Relaxed surfaces of Li2MgTa2Nb2O8 (P2/m)

Miller indices refer to the conventional cell with roughly a = 5.0 Å, b = 2.9 Å, c = 10.6 Å, beta = 89.4°. A slab's termination, or an adsorbate's site, needn't be the most stable one. Unless it was free, the lattice is the bulk crystal's, which may come from another functional.

A (001) slab (4 Li, 2 Mg, 4 Nb, 16 O and 4 Ta atoms), relaxed in r2SCAN:
30
Lattice="5.0043 0 0 0 5.8206 0 0 0 25.4282" pbc="T T F"
Li 4.974 0.097 7.848
Li 2.506 4.276 7.809
O 4.117 4.411 8.727
O 1.675 5.779 8.684
O 4.129 1.434 8.795
O 1.716 2.927 8.754
Nb 0.852 1.465 10.016
Nb 0.835 4.354 10.035
Ta 3.3 0.009 10.108
Ta 3.318 2.899 10.086
O 1.611 0.002 11.338
O 1.631 2.906 11.34
O 4.23 1.455 11.432
O 4.215 4.363 11.435
Mg 0.06 2.909 12.715
Mg 0.061 5.82 12.713
O 0.911 1.452 13.994
O 0.895 4.366 13.997
O 3.515 2.913 14.091
O 3.495 5.817 14.088
Ta 1.826 2.919 15.321
Ta 1.807 5.81 15.342
Nb 4.291 1.444 15.393
Nb 4.274 4.375 15.412
O 0.997 4.345 16.633
O 3.409 0.016 16.674
O 1.008 1.501 16.701
O 3.451 2.869 16.744
Li 2.619 1.365 17.619
Li 0.152 3.007 17.58

A (001) slab (2 Li, 1 Mg, 2 Nb, 8 O and 2 Ta atoms), relaxed in r2SCAN with the first 8 atoms held:
15
Lattice="2.9103 0 0 0 5.0043 0 0 0 24.1479" pbc="T T F"
O 1.455 0.878 10.131
O 0 3.307 10.162
Li 0 0 11.434
Li 1.455 2.502 11.434
O 0 1.697 12.705
O 1.455 4.127 12.737
Nb 1.455 0.843 14.014
Ta 0 3.309 14.082
O 1.455 0.869 7.65
O 0 3.325 7.649
Ta 0 1.676 8.792
Nb 1.455 4.175 8.819
O 0 1.633 15.342
O 1.455 4.211 15.422
Mg 0 0.103 16.709
